Relaxed structures from a DFT study of these cases:
- a 2-atom Al cluster on monolayer h-BN
- a single Al adatom on monolayer h-BN
- a 3-atom Al cluster on monolayer h-BN
- a 4-atom Al cluster on monolayer h-BN
- a 5-atom Al cluster on monolayer h-BN
- a 6-atom Al cluster on monolayer h-BN

They can include metastable forms and reference structures, such as a clean host or a free molecule. Learned potentials proposed many of the starting structures, and made any amorphous part.

A slab (Al3B25N25, net moment 1 μB), relaxed in rev-vdW-DF2:
53
Lattice="12.5465 0 0 6.2732 10.8656 0 0 0 18.5725" pbc="T T F"
N 5.018 7.244 1.934
B 5.018 8.693 1.933
N 6.273 9.417 1.93
N 16.31 9.417 1.93
B 2.509 0 2.014
B 5.019 0 2.033
B 7.528 0 2.014
N 1.254 0.724 2.005
N 3.764 0.724 2.031
N 6.273 0.724 2.032
N 8.783 0.724 2.007
N 11.292 0.724 1.983
B 1.255 2.173 2.023
B 3.764 2.173 2.033
B 6.273 2.173 2.033
B 8.783 2.172 2.025
B 11.292 2.172 2.015
N 2.509 2.897 2.032
N 5.019 2.898 2.032
N 7.528 2.897 2.034
N 10.037 2.897 2.028
N 12.546 2.897 2.028
B 2.51 4.347 2.025
B 5.019 4.347 2.015
B 7.528 4.346 2.025
B 10.037 4.346 2.034
B 12.547 4.346 2.034
N 3.764 5.071 2.008
N 6.273 5.071 2.008
N 8.782 5.071 2.029
N 11.292 5.071 2.037
N 13.801 5.071 2.028
B 3.765 6.52 1.973
B 6.272 6.52 1.974
B 8.782 6.52 2.017
B 11.292 6.519 2.034
B 13.802 6.52 2.016
N 7.528 7.244 1.986
N 10.037 7.244 2.029
N 12.547 7.244 2.028
N 15.056 7.244 1.984
B 7.526 8.693 1.972
B 10.037 8.693 2.025
B 12.547 8.693 2.024
B 15.057 8.693 1.971
N 8.782 9.417 2.007
N 11.292 9.417 2.033
N 13.802 9.417 2.006
B 6.273 10.864 1.97
B 16.311 10.864 1.971
Al 5.369 7.356 5.749
Al 16.14 9.147 5.79
Al 6.042 9.796 5.752

A slab (Al3B25N25, net moment 1 μB), relaxed in PBEsol:
53
Lattice="12.5185 0 0 6.2592 10.8413 0 0 0 18.5311" pbc="T T F"
B 5.01 -0.001 2.003
B 7.51 -0.001 1.995
N 1.251 0.723 2.043
N 3.757 0.723 2.003
N 6.259 0.723 1.996
N 8.761 0.722 1.989
N 11.263 0.721 1.979
B 1.26 2.173 2.023
B 3.759 2.17 1.994
B 6.259 2.168 1.996
B 8.76 2.167 1.997
B 11.258 2.163 2.015
N 2.507 2.893 1.983
N 5.008 2.891 1.991
N 7.511 2.891 1.997
N 10.014 2.89 2.002
N 12.519 2.89 2.042
B 2.506 4.339 1.994
B 5.008 4.337 1.995
B 7.511 4.336 2.002
B 10.013 4.337 2.01
B 12.518 4.346 2.027
N 3.756 5.06 1.991
N 6.26 5.06 1.999
N 8.763 5.059 2.006
N 11.266 5.06 2.011
N 13.771 5.06 2.003
B 3.756 6.505 1.997
B 6.259 6.505 2.003
B 8.763 6.505 2.009
B 11.267 6.507 2.009
B 13.771 6.507 2.004
N 5.008 7.228 1.998
N 7.512 7.228 2.006
N 10.015 7.228 2.007
N 12.519 7.227 2.005
N 15.022 7.227 1.996
B 7.511 8.672 2.01
B 10.017 8.672 2.009
B 12.519 8.673 2.004
B 15.022 8.673 1.996
B 17.524 8.672 1.998
N 6.259 9.396 2.003
N 8.764 9.395 2.011
N 11.267 9.396 2.005
N 13.77 9.395 1.997
N 16.273 9.395 1.989
B 8.772 10.836 2.027
B 16.27 10.839 1.985
B 18.769 10.837 2.015
Al 1.305 0.696 4.901
Al 12.502 2.933 4.903
Al 13.17 1.817 7.027

A slab (Al3B25N25, net moment 1 μB), relaxed in rev-vdW-DF2:
53
Lattice="12.5465 0 0 6.2732 10.8656 0 0 0 18.5725" pbc="T T F"
B 5.02 0 2.013
B 7.527 0 2.018
N 1.254 0.725 1.997
N 3.764 0.724 1.998
N 6.273 0.724 2.017
N 8.782 0.724 2.008
N 11.29 0.723 1.974
B 1.259 2.176 1.977
B 3.766 2.174 1.994
B 6.273 2.173 2.017
B 8.781 2.172 2.009
B 11.287 2.17 1.988
N 2.51 2.898 1.974
N 5.019 2.897 2.008
N 7.528 2.897 2.017
N 10.037 2.897 1.997
N 12.547 2.897 1.996
B 2.511 4.347 1.994
B 5.019 4.346 2.014
B 7.528 4.346 2.021
B 10.037 4.347 2.008
B 12.547 4.351 1.999
N 3.764 5.071 2.008
N 6.273 5.071 2.021
N 8.783 5.071 2.019
N 11.292 5.071 2.005
N 13.801 5.071 1.998
B 3.764 6.519 2.017
B 6.273 6.519 2.022
B 8.783 6.519 2.021
B 11.292 6.52 2.016
B 13.802 6.521 2.014
N 5.018 7.244 2.018
N 7.528 7.244 2.02
N 10.037 7.244 2.02
N 12.546 7.243 2.019
N 15.056 7.244 2.018
B 5.018 8.692 2.01
B 7.528 8.692 2.009
B 10.038 8.692 2.016
B 12.547 8.693 2.023
B 15.055 8.692 2.019
N 6.273 9.417 1.999
N 8.783 9.417 2.005
N 11.291 9.417 2.019
N 13.801 9.417 2.021
N 16.31 9.417 2.009
B 8.787 10.863 2
B 16.308 10.864 1.999
B 18.815 10.863 1.989
Al 1.284 0.687 5.15
Al 12.501 2.918 5.152
Al 13.17 1.803 7.309

A slab (Al4B25N25, net moment 2 μB), relaxed in r2SCAN+rVV10:
54
Lattice="12.4975 0 0 6.2488 10.8232 0 0 0 18.5" pbc="T T F"
B 7.5 0.002 1.941
B 9.996 -0.001 1.918
N 8.748 0.722 1.901
N 11.248 0.721 1.95
B 14.999 8.659 1.943
N 16.247 9.38 1.902
B 2.499 -0.001 2.033
B 4.999 0 2.013
N 1.249 0.721 2.023
N 3.749 0.721 2.033
N 6.249 0.721 1.981
B 1.25 2.165 2.029
B 3.749 2.164 2.032
B 6.249 2.165 1.995
B 8.748 2.164 1.954
B 11.247 2.165 1.982
N 2.499 2.886 2.039
N 4.999 2.886 2.021
N 7.499 2.886 1.984
N 9.998 2.886 1.977
N 12.497 2.886 2.022
B 2.5 4.329 2.032
B 4.999 4.329 2.021
B 7.499 4.329 2.01
B 9.998 4.329 2.013
B 12.497 4.33 2.031
N 3.749 5.051 2.021
N 6.249 5.051 2.018
N 8.748 5.051 2.02
N 11.248 5.051 2.031
N 13.747 5.051 2.032
B 3.749 6.494 1.997
B 6.249 6.494 2.012
B 8.748 6.494 2.03
B 11.248 6.494 2.033
B 13.748 6.494 2.013
N 4.999 7.215 1.986
N 7.499 7.216 2.021
N 9.998 7.215 2.037
N 12.498 7.216 2.02
N 14.997 7.216 1.982
B 4.998 8.659 1.957
B 7.498 8.658 2.015
B 9.998 8.658 2.034
B 12.497 8.658 1.995
N 6.249 9.38 1.981
N 8.748 9.38 2.033
N 11.248 9.38 2.02
N 13.747 9.38 1.95
B 6.249 10.822 1.983
Al 13.745 9.367 5.476
Al 11.135 0.686 5.567
Al 8.601 0.83 5.705
Al 16.276 9.229 5.739

A slab (Al4B25N25, net moment 2 μB), relaxed in r2SCAN+rVV10:
54
Lattice="12.4975 0 0 6.2488 10.8232 0 0 0 18.5" pbc="T T F"
N 9.998 2.887 1.95
B 2.5 -0.001 2.019
B 4.998 -0.001 2.005
N 1.25 0.722 2.008
N 3.749 0.721 2.016
N 6.248 0.721 1.975
N 8.748 0.721 1.951
N 11.248 0.721 1.979
B 1.251 2.166 2.005
B 3.749 2.163 2.017
B 6.246 2.163 1.988
B 8.748 2.165 1.955
B 11.25 2.166 1.97
N 2.5 2.886 2.018
N 4.999 2.886 2.01
N 7.498 2.886 1.975
N 12.498 2.886 1.98
B 2.499 4.329 2.022
B 5 4.329 2.017
B 7.499 4.332 1.986
B 9.996 4.333 1.971
B 12.498 4.33 1.997
N 3.75 5.05 2.025
N 6.25 5.051 2.008
N 8.748 5.053 1.973
N 11.247 5.051 1.995
N 13.747 5.05 2.017
B 3.749 6.493 2.021
B 6.249 6.495 2.016
B 8.748 6.496 2.003
B 11.248 6.495 2.012
B 13.748 6.493 2.019
N 4.999 7.215 2.017
N 7.499 7.216 2.014
N 9.999 7.216 2.014
N 12.498 7.215 2.019
N 14.997 7.216 2.016
B 4.999 8.658 2.004
B 7.499 8.658 2.019
B 9.998 8.659 2.021
B 12.497 8.658 2.012
B 14.998 8.658 1.998
N 6.249 9.38 2.008
N 8.748 9.38 2.022
N 11.248 9.38 2.015
N 13.747 9.379 1.996
N 16.247 9.38 1.98
B 6.252 10.822 2
B 13.744 10.821 1.972
B 16.247 10.82 1.971
Al 8.645 0.396 5.36
Al 11.226 0.725 5.355
Al 7.669 2.806 5.381
Al 10.248 3.135 5.359

A slab (Al4B25N25), relaxed in r2SCAN+rVV10:
54
Lattice="12.4975 0 0 6.2488 10.8232 0 0 0 18.5" pbc="T T F"
B 4.999 -0.001 1.966
N 1.252 0.723 2.001
N 3.749 0.722 1.966
N 6.249 0.721 1.962
N 8.748 0.721 1.985
B 1.254 2.165 2.021
B 3.75 2.164 1.98
B 6.249 2.164 1.971
B 8.746 2.166 1.992
N 2.499 2.886 1.993
N 5 2.886 1.975
N 7.5 2.885 1.97
N 9.999 2.886 1.984
N 12.497 2.886 2.039
B 2.5 4.33 1.994
B 5 4.329 1.983
B 7.499 4.33 1.972
B 9.998 4.333 1.974
B 12.498 4.335 2.004
N 3.749 5.051 1.989
N 6.25 5.051 1.976
N 8.749 5.051 1.962
N 11.248 5.051 1.985
N 13.747 5.051 1.99
B 3.749 6.494 1.995
B 6.25 6.493 1.981
B 8.749 6.494 1.967
B 11.247 6.495 1.981
B 13.746 6.494 1.989
N 4.999 7.216 1.993
N 7.499 7.215 1.967
N 9.998 7.216 1.97
N 12.497 7.216 1.983
N 14.997 7.215 1.991
B 5.001 8.655 2.022
B 7.501 8.656 1.978
B 9.998 8.658 1.973
B 12.496 8.658 1.981
B 14.993 8.656 2.005
N 6.248 9.378 2.002
N 8.748 9.38 1.974
N 11.248 9.38 1.969
N 13.747 9.38 1.986
N 16.246 9.38 2.041
B 8.751 10.822 1.978
B 13.744 10.821 1.975
B 11.245 2.192 2.109
B 6.277 10.807 2.135
B 16.221 10.812 2.11
N 11.247 0.722 2.315
Al 11.276 0.706 4.482
Al 6.876 10.473 5.825
Al 9.482 1.747 5.91
Al 11.328 0.69 7.222

A slab (Al4B25N25, net moment 2 μB), relaxed in PBEsol:
54
Lattice="12.5185 0 0 6.2592 10.8413 0 0 0 18.5311" pbc="T T F"
B 7.512 0.002 1.945
B 10.013 -0.001 1.921
N 8.763 0.724 1.904
B 15.024 8.673 1.946
N 16.274 9.395 1.906
B 2.504 -0.001 2.036
B 5.008 0 2.016
N 1.251 0.723 2.026
N 3.755 0.723 2.037
N 6.259 0.723 1.985
N 11.267 0.723 1.953
B 1.252 2.168 2.032
B 3.756 2.168 2.035
B 6.26 2.168 1.999
B 8.763 2.168 1.957
B 11.266 2.169 1.985
N 2.503 2.891 2.042
N 5.008 2.891 2.024
N 7.511 2.891 1.987
N 10.015 2.891 1.981
N 12.518 2.891 2.025
B 2.504 4.337 2.035
B 5.008 4.336 2.024
B 7.511 4.337 2.014
B 10.014 4.336 2.016
B 12.518 4.337 2.034
N 3.756 5.059 2.024
N 6.259 5.059 2.021
N 8.763 5.059 2.023
N 11.266 5.059 2.035
N 13.77 5.06 2.036
B 3.756 6.505 2
B 6.259 6.505 2.015
B 8.763 6.505 2.033
B 11.266 6.505 2.037
B 13.771 6.505 2.016
N 5.007 7.228 1.99
N 7.511 7.228 2.024
N 10.015 7.228 2.041
N 12.519 7.228 2.024
N 15.022 7.228 1.986
B 5.007 8.673 1.96
B 7.511 8.673 2.018
B 10.014 8.673 2.038
B 12.518 8.673 1.999
N 6.259 9.396 1.984
N 8.763 9.396 2.037
N 11.267 9.396 2.024
N 13.77 9.396 1.953
B 6.259 10.84 1.987
Al 13.768 9.383 5.485
Al 11.154 0.688 5.576
Al 8.615 0.832 5.715
Al 16.304 9.245 5.749

A slab (Al4B25N25, net moment 2 μB), relaxed in rev-vdW-DF2:
54
Lattice="12.5465 0 0 6.2732 10.8656 0 0 0 18.5725" pbc="T T F"
B 7.529 0.002 1.947
N 8.783 0.725 1.912
B 15.057 8.692 1.948
N 16.311 9.416 1.913
B 16.309 10.864 1.925
B 2.51 0 2.036
B 5.019 0.001 2.017
N 1.254 0.724 2.024
N 3.764 0.724 2.038
N 6.274 0.724 1.988
N 11.292 0.724 1.955
B 1.255 2.173 2.031
B 3.764 2.173 2.04
B 6.274 2.173 2.008
B 8.782 2.173 1.966
B 11.291 2.174 1.985
N 2.509 2.897 2.044
N 5.019 2.897 2.033
N 7.528 2.897 2.001
N 10.037 2.897 1.987
N 12.546 2.897 2.023
B 2.51 4.347 2.04
B 5.019 4.346 2.036
B 7.528 4.346 2.026
B 10.037 4.346 2.023
B 12.547 4.347 2.035
N 3.764 5.071 2.034
N 6.273 5.071 2.035
N 8.783 5.071 2.034
N 11.292 5.071 2.037
N 13.801 5.071 2.037
B 3.764 6.519 2.009
B 6.273 6.519 2.027
B 8.782 6.519 2.042
B 11.292 6.519 2.038
B 13.802 6.519 2.017
N 5.018 7.244 2.002
N 7.528 7.244 2.035
N 10.037 7.244 2.044
N 12.547 7.244 2.022
N 15.056 7.244 1.989
B 5.018 8.693 1.967
B 7.527 8.692 2.024
B 10.037 8.692 2.038
B 12.546 8.692 1.996
N 6.273 9.417 1.989
N 8.783 9.417 2.038
N 11.293 9.417 2.022
N 13.801 9.417 1.951
B 6.273 10.864 1.986
Al 11.156 0.678 5.542
Al 13.768 9.391 5.501
Al 8.593 0.849 5.653
Al 16.331 9.223 5.678

A slab (Al4B25N25), relaxed in PBEsol:
54
Lattice="12.5185 0 0 6.2592 10.8413 0 0 0 18.5311" pbc="T T F"
B 2.506 0 1.987
B 5.007 -0.001 1.965
N 1.256 0.725 2.023
N 3.756 0.722 1.967
N 6.259 0.722 1.961
N 8.761 0.723 2.001
B 1.257 2.169 2.03
B 3.757 2.167 1.977
B 6.259 2.167 1.969
B 8.76 2.17 2.003
N 2.504 2.891 1.993
N 5.008 2.891 1.97
N 7.512 2.891 1.974
N 10.014 2.892 2.001
B 2.504 4.338 1.991
B 5.008 4.337 1.977
B 7.512 4.337 1.969
B 10.014 4.34 1.979
B 12.519 4.341 2.008
N 3.756 5.059 1.983
N 6.26 5.059 1.97
N 8.764 5.06 1.961
N 11.267 5.059 1.987
N 13.77 5.06 1.989
B 3.755 6.504 1.991
B 6.26 6.504 1.978
B 8.764 6.505 1.965
B 11.267 6.506 1.978
B 13.769 6.505 1.986
N 5.007 7.227 1.993
N 7.512 7.227 1.967
N 10.015 7.228 1.968
N 12.518 7.228 1.979
N 15.021 7.228 1.989
B 5.009 8.668 2.031
B 7.513 8.671 1.988
B 10.015 8.673 1.974
B 12.517 8.673 1.978
B 15.018 8.671 2.009
N 6.259 9.391 2.024
N 8.763 9.396 1.983
N 11.266 9.396 1.967
N 13.77 9.396 1.988
B 13.767 10.84 1.98
B 11.264 2.195 2.125
N 12.519 2.892 2.051
N 16.273 9.395 2.052
B 16.249 10.83 2.125
B 6.287 10.825 2.164
N 11.265 0.723 2.3
Al 11.295 0.707 4.472
Al 6.901 10.479 5.797
Al 9.507 1.742 5.923
Al 11.37 0.673 7.222

A slab (Al4B25N25), relaxed in rev-vdW-DF2:
54
Lattice="12.5465 0 0 6.2732 10.8656 0 0 0 18.5725" pbc="T T F"
B 2.511 0 1.986
B 5.018 0 1.979
B 7.525 -0.001 1.984
N 1.257 0.727 2.009
N 3.764 0.724 1.976
N 6.273 0.724 1.973
N 8.782 0.724 1.992
B 1.259 2.174 2.022
B 3.765 2.172 1.989
B 6.273 2.172 1.98
B 8.78 2.175 1.994
N 2.51 2.898 1.999
N 5.019 2.897 1.985
N 7.529 2.897 1.978
N 10.037 2.898 1.992
N 12.546 2.898 2.041
B 2.509 4.348 2.003
B 5.019 4.346 1.993
B 7.529 4.347 1.98
B 10.037 4.349 1.983
B 12.547 4.35 2.012
N 3.764 5.071 1.999
N 6.274 5.07 1.985
N 8.784 5.071 1.973
N 11.292 5.07 1.997
N 13.8 5.071 2.001
B 3.763 6.519 2.004
B 6.275 6.519 1.989
B 8.783 6.52 1.979
B 11.292 6.52 1.994
B 13.8 6.52 2.001
N 5.018 7.243 2
N 7.529 7.244 1.977
N 10.038 7.244 1.984
N 12.546 7.245 1.996
N 15.055 7.244 2.001
B 5.02 8.688 2.023
B 7.529 8.691 1.987
B 10.037 8.693 1.987
B 12.545 8.693 1.994
B 15.052 8.69 2.013
N 6.272 9.413 2.01
N 8.782 9.417 1.987
N 11.291 9.417 1.983
N 13.801 9.417 1.998
N 16.31 9.417 2.042
B 11.289 2.198 2.106
B 6.299 10.85 2.136
B 16.287 10.855 2.107
N 11.291 0.724 2.286
Al 11.32 0.708 4.483
Al 6.921 10.501 5.817
Al 9.519 1.753 5.933
Al 11.39 0.679 7.261

A slab (Al5B25N25, net moment 1 μB), relaxed in r2SCAN+rVV10:
55
Lattice="12.4975 0 0 6.2488 10.8232 0 0 0 18.5" pbc="T T F"
B 10.001 0.001 1.947
B 12.495 0 1.948
N 11.248 0.723 1.92
B 4.998 0 2.023
B 7.498 -0.001 2
N 1.249 0.721 1.973
N 3.748 0.722 2.018
N 6.249 0.721 2.018
N 8.749 0.721 1.971
B 3.749 2.165 2.021
B 6.248 2.164 2.02
B 8.748 2.167 1.988
B 11.247 2.166 1.962
B 13.746 2.167 1.99
N 2.499 2.887 2.011
N 4.999 2.886 2.026
N 7.499 2.886 2.01
N 9.998 2.887 1.982
N 12.497 2.886 1.983
B 2.499 4.33 2.019
B 4.999 4.33 2.021
B 7.498 4.33 2.018
B 9.998 4.33 2.011
B 12.497 4.329 2.011
N 13.747 5.05 2.02
N 3.75 5.051 2.017
N 6.249 5.051 2.017
N 8.749 5.051 2.019
N 11.247 5.051 2.018
B 3.749 6.494 2.002
B 6.248 6.494 2.001
B 8.75 6.494 2.02
B 11.249 6.493 2.026
B 13.747 6.493 2.02
N 4.999 7.215 1.976
N 7.499 7.215 2.005
N 9.999 7.215 2.024
N 12.498 7.215 2.025
N 14.997 7.216 2.007
B 4.999 8.655 1.971
B 7.501 8.657 1.987
B 9.999 8.658 2.017
B 12.497 8.658 2.018
B 14.995 8.659 1.987
N 6.25 9.379 1.959
N 8.749 9.379 1.997
N 11.248 9.38 2.022
N 13.747 9.381 1.998
N 16.247 9.381 1.96
B 8.749 10.822 1.999
Al 1.035 0.689 5.47
Al 9.021 0.732 5.467
Al 6.257 9.149 5.46
Al 16.247 9.172 5.454
Al 11.276 0.589 6.51

A slab (Al5B25N25, net moment 1 μB), relaxed in r2SCAN+rVV10:
55
Lattice="12.4975 0 0 6.2488 10.8232 0 0 0 18.5" pbc="T T F"
N 3.75 0.721 1.897
B 3.749 2.163 1.929
N 2.499 2.887 1.946
N 4.998 2.887 1.943
B 8.752 10.821 1.95
B 11.245 10.821 1.948
B 9.998 -0.001 2.027
N 1.251 0.722 1.983
N 6.248 0.722 1.98
N 8.748 0.721 2.019
N 11.248 0.721 2.021
B 6.248 2.167 1.972
B 8.748 2.165 2.019
B 11.248 2.164 2.021
B 13.747 2.167 1.975
N 7.498 2.886 2.002
N 9.998 2.885 2.029
N 12.498 2.886 2.006
B 2.5 4.332 1.978
B 4.998 4.331 1.977
B 7.498 4.33 2.013
B 9.998 4.329 2.03
B 12.497 4.33 2.016
N 3.749 5.052 1.979
N 6.248 5.051 2.007
N 8.748 5.051 2.027
N 11.248 5.05 2.028
N 13.747 5.051 2.009
B 3.75 6.494 2.011
B 6.248 6.494 2.02
B 8.748 6.494 2.023
B 11.247 6.494 2.023
B 13.747 6.495 2.021
N 5 7.216 2.022
N 7.498 7.216 2.021
N 9.998 7.215 2.015
N 12.497 7.215 2.021
N 14.997 7.215 2.022
B 4.999 8.659 2.027
B 7.5 8.658 2.007
B 9.998 8.658 1.989
B 12.497 8.658 2.006
B 14.997 8.657 2.026
N 6.249 9.38 2.015
N 8.749 9.38 1.975
N 11.248 9.38 1.974
N 13.748 9.38 2.012
N 16.247 9.38 2.03
B 6.247 10.822 2.008
B 13.749 10.821 2.005
Al 1.295 0.603 5.363
Al 6.227 0.623 5.354
Al 2.52 2.872 5.546
Al 4.995 2.884 5.539
Al 3.763 0.42 5.755

A slab (Al5B25N25, net moment 1 μB), relaxed in r2SCAN+rVV10:
55
Lattice="12.4975 0 0 6.2488 10.8232 0 0 0 18.5" pbc="T T F"
B 11.248 6.496 1.941
B 13.746 6.497 1.94
N 12.497 7.216 1.892
B 12.497 8.656 1.944
B 0.001 -0.001 2.03
B 4.998 0 2.004
B 7.498 0.003 1.996
B 9.999 0.001 2.014
N 1.251 0.721 2.031
N 3.749 0.721 2.022
N 6.248 0.721 2.005
N 8.748 0.722 2.01
N 11.248 0.722 2.026
B 1.25 2.163 2.02
B 3.751 2.164 2.023
B 6.249 2.165 2.022
B 8.748 2.166 2.021
B 11.248 2.164 2.021
N 2.5 2.885 2.013
N 4.999 2.886 2.024
N 7.498 2.886 2.025
N 9.998 2.886 2.019
N 12.498 2.886 2.01
B 2.502 4.328 1.995
B 4.999 4.329 2.018
B 7.499 4.33 2.023
B 9.997 4.329 2.002
B 12.496 4.328 1.984
N 3.749 5.051 1.998
N 6.249 5.05 2.023
N 8.749 5.051 2.009
N 11.248 5.052 1.973
N 13.747 5.051 1.976
B 3.75 6.495 1.991
B 6.248 6.494 2.02
B 8.747 6.494 1.997
N 4.999 7.216 2.011
N 7.498 7.215 2.015
N 9.997 7.215 1.959
N 14.997 7.215 1.952
B 4.999 8.658 2.016
B 7.498 8.658 2.02
B 9.997 8.657 1.98
B 15 8.657 1.974
N 6.249 9.38 2.027
N 8.749 9.379 2.012
N 11.248 9.379 1.976
N 13.748 9.38 1.973
N 16.247 9.381 2.001
B 8.748 10.822 2.024
Al 13.939 9.687 5.343
Al 13.974 4.772 5.355
Al 11.704 5.982 5.599
Al 11.681 8.457 5.588
Al 14.156 7.232 5.786

A slab (Al5B25N25, net moment 1 μB), relaxed in r2SCAN+rVV10:
55
Lattice="12.4975 0 0 6.2488 10.8232 0 0 0 18.5" pbc="T T F"
B 0 0 2.022
B 2.5 0 2.018
B 4.999 0.001 1.998
B 7.498 0.001 1.998
B 9.998 0 2.007
N 1.25 0.721 2.022
N 3.749 0.722 2.013
N 6.249 0.722 2.002
N 8.748 0.721 2
N 11.248 0.722 2.012
B 1.25 2.163 2.016
B 3.75 2.164 2.017
B 6.248 2.164 2.008
B 8.747 2.164 1.994
B 11.248 2.163 1.999
N 2.499 2.887 2.015
N 4.999 2.886 2.013
N 7.498 2.886 1.998
N 9.998 2.885 1.981
N 12.498 2.886 2.002
B 2.503 4.328 2.005
B 4.999 4.329 2.011
B 7.497 4.329 1.992
B 9.994 4.327 1.976
B 12.497 4.327 1.991
N 3.749 5.051 2.005
N 6.248 5.051 2.004
N 8.747 5.05 1.968
N 11.247 5.051 1.976
N 13.747 5.051 1.992
B 3.75 6.495 1.998
B 6.249 6.494 2.009
B 8.746 6.492 1.992
B 11.248 6.494 1.985
B 13.751 6.495 1.985
N 5 7.215 2.009
N 7.499 7.215 2.008
N 9.998 7.215 1.994
N 12.498 7.216 1.99
N 14.998 7.216 1.975
B 5 8.659 2.014
B 7.499 8.659 2.018
B 9.999 8.662 1.996
B 12.497 8.663 1.984
B 14.998 8.659 1.99
N 6.249 9.38 2.022
N 8.749 9.38 2.012
N 11.248 9.381 1.973
N 13.747 9.38 1.986
N 16.247 9.38 2.005
Al 10.656 4.56 5.354
Al 13.895 5.376 5.384
Al 10.376 7.15 5.435
Al 12.901 7.774 5.377
Al 12.09 5.617 7.067

A slab (Al5B25N25, net moment 1 μB), relaxed in r2SCAN+rVV10:
55
Lattice="12.4975 0 0 6.2488 10.8232 0 0 0 18.5" pbc="T T F"
B 2.501 -0.001 2.013
B 4.999 -0.001 2.016
B 7.497 -0.001 1.997
N 1.251 0.722 1.998
N 3.75 0.722 2.012
N 6.248 0.721 2.005
N 8.748 0.72 1.972
N 11.248 0.722 1.992
B 1.253 2.163 1.986
B 3.751 2.164 2.001
B 6.248 2.164 2
B 8.745 2.162 1.983
B 11.248 2.165 1.987
N 2.5 2.886 1.984
N 5 2.886 2.001
N 7.499 2.886 1.986
N 9.998 2.886 1.99
N 12.498 2.886 1.98
B 2.501 4.33 1.984
B 4.999 4.329 2.002
B 7.498 4.33 1.989
B 9.994 4.332 1.991
B 12.5 4.332 1.981
N 3.75 5.051 1.998
N 6.249 5.051 2.001
N 8.747 5.052 1.975
N 11.248 5.05 1.994
N 13.748 5.051 1.97
B 3.749 6.494 2.007
B 6.249 6.494 2.011
B 8.748 6.494 2.003
B 11.248 6.496 2.005
B 13.747 6.495 1.997
N 4.999 7.216 2.015
N 7.498 7.216 2.013
N 9.998 7.215 2.011
N 12.497 7.216 2.007
N 14.997 7.216 2.006
B 4.999 8.658 2.014
B 7.499 8.658 2.019
B 9.998 8.658 2.021
B 12.498 8.659 2.015
B 14.996 8.659 2.008
N 6.249 9.38 2.015
N 8.748 9.38 2.02
N 11.248 9.38 2.02
N 13.747 9.38 2.007
N 16.247 9.38 2.004
B 6.252 10.821 2.003
B 16.244 10.822 1.991
Al 10.851 0.956 5.401
Al 9.293 3.033 5.383
Al 13.199 3.319 5.357
Al 11.12 4.887 5.411
Al 11.556 2.642 7.075

A slab (Al5B25N25, net moment 1 μB), relaxed in PBEsol:
55
Lattice="12.5185 0 0 6.2592 10.8413 0 0 0 18.5311" pbc="T T F"
N 3.755 0.722 1.913
B 3.756 2.166 1.945
B 10.015 -0.001 2.029
N 1.252 0.723 1.994
N 6.258 0.722 1.991
N 8.764 0.723 2.023
N 11.267 0.723 2.025
B 1.252 2.17 1.986
B 6.259 2.17 1.984
B 8.763 2.169 2.023
B 11.266 2.169 2.024
N 2.504 2.891 1.957
N 5.008 2.891 1.955
N 7.511 2.891 2.008
N 10.015 2.891 2.03
N 12.519 2.891 2.01
B 2.505 4.338 1.984
B 5.006 4.338 1.983
B 7.511 4.338 2.014
B 10.015 4.337 2.028
B 12.519 4.337 2.016
N 3.756 5.061 1.981
N 6.259 5.059 2.008
N 8.763 5.059 2.025
N 11.267 5.059 2.026
N 13.771 5.059 2.01
B 6.259 6.506 2.017
B 8.763 6.505 2.019
B 11.267 6.505 2.02
B 13.77 6.505 2.018
B 16.273 6.505 2.009
N 5.007 7.227 2.019
N 7.511 7.227 2.018
N 10.015 7.227 2.012
N 12.519 7.228 2.019
N 15.022 7.229 2.019
B 5.007 8.672 2.025
B 7.511 8.672 2.008
B 10.014 8.672 1.99
B 12.518 8.673 2.007
B 15.022 8.673 2.024
N 6.259 9.395 2.017
N 8.763 9.395 1.98
N 11.266 9.395 1.979
N 13.77 9.396 2.015
N 16.274 9.396 2.029
B 6.257 10.839 2.016
B 8.765 10.84 1.963
B 11.263 10.84 1.962
B 13.773 10.84 2.014
Al 1.3 0.599 5.282
Al 6.233 0.617 5.273
Al 2.524 2.876 5.493
Al 5.001 2.887 5.486
Al 3.768 0.419 5.685

A slab (Al5B25N25, net moment 1 μB), relaxed in rev-vdW-DF2:
55
Lattice="12.5465 0 0 6.2732 10.8656 0 0 0 18.5725" pbc="T T F"
N 3.765 0.724 1.907
B 3.763 2.172 1.933
N 2.509 2.898 1.948
N 5.018 2.898 1.947
B -0.001 -0.001 2.014
B 10.037 0 2.038
N 1.256 0.724 1.986
N 6.273 0.725 1.985
N 8.782 0.724 2.029
N 11.292 0.724 2.03
B 1.255 2.175 1.977
B 6.272 2.176 1.976
B 8.783 2.173 2.03
B 11.292 2.172 2.031
N 7.527 2.897 2.012
N 10.038 2.897 2.042
N 12.547 2.897 2.013
B 2.51 4.348 1.981
B 5.017 4.348 1.981
B 7.527 4.346 2.023
B 10.037 4.346 2.043
B 12.547 4.347 2.024
N 3.763 5.072 1.981
N 6.273 5.07 2.015
N 8.782 5.07 2.039
N 11.292 5.07 2.04
N 13.801 5.071 2.016
B 3.765 6.52 2.017
B 6.273 6.52 2.029
B 8.782 6.519 2.034
B 11.291 6.519 2.034
B 13.801 6.521 2.029
N 5.019 7.245 2.03
N 7.528 7.245 2.03
N 10.036 7.244 2.025
N 12.546 7.243 2.03
N 15.057 7.243 2.03
B 5.019 8.693 2.036
B 7.529 8.693 2.014
B 10.038 8.692 1.995
B 12.546 8.692 2.013
B 15.056 8.691 2.036
N 6.274 9.418 2.022
N 8.783 9.417 1.981
N 11.292 9.416 1.98
N 13.801 9.417 2.022
N 16.31 9.417 2.041
B 8.787 10.864 1.955
B 11.29 10.863 1.954
B 13.802 10.864 2.013
Al 1.282 0.592 5.346
Al 6.261 0.608 5.34
Al 2.522 2.9 5.54
Al 5.013 2.91 5.534
Al 3.773 0.416 5.709
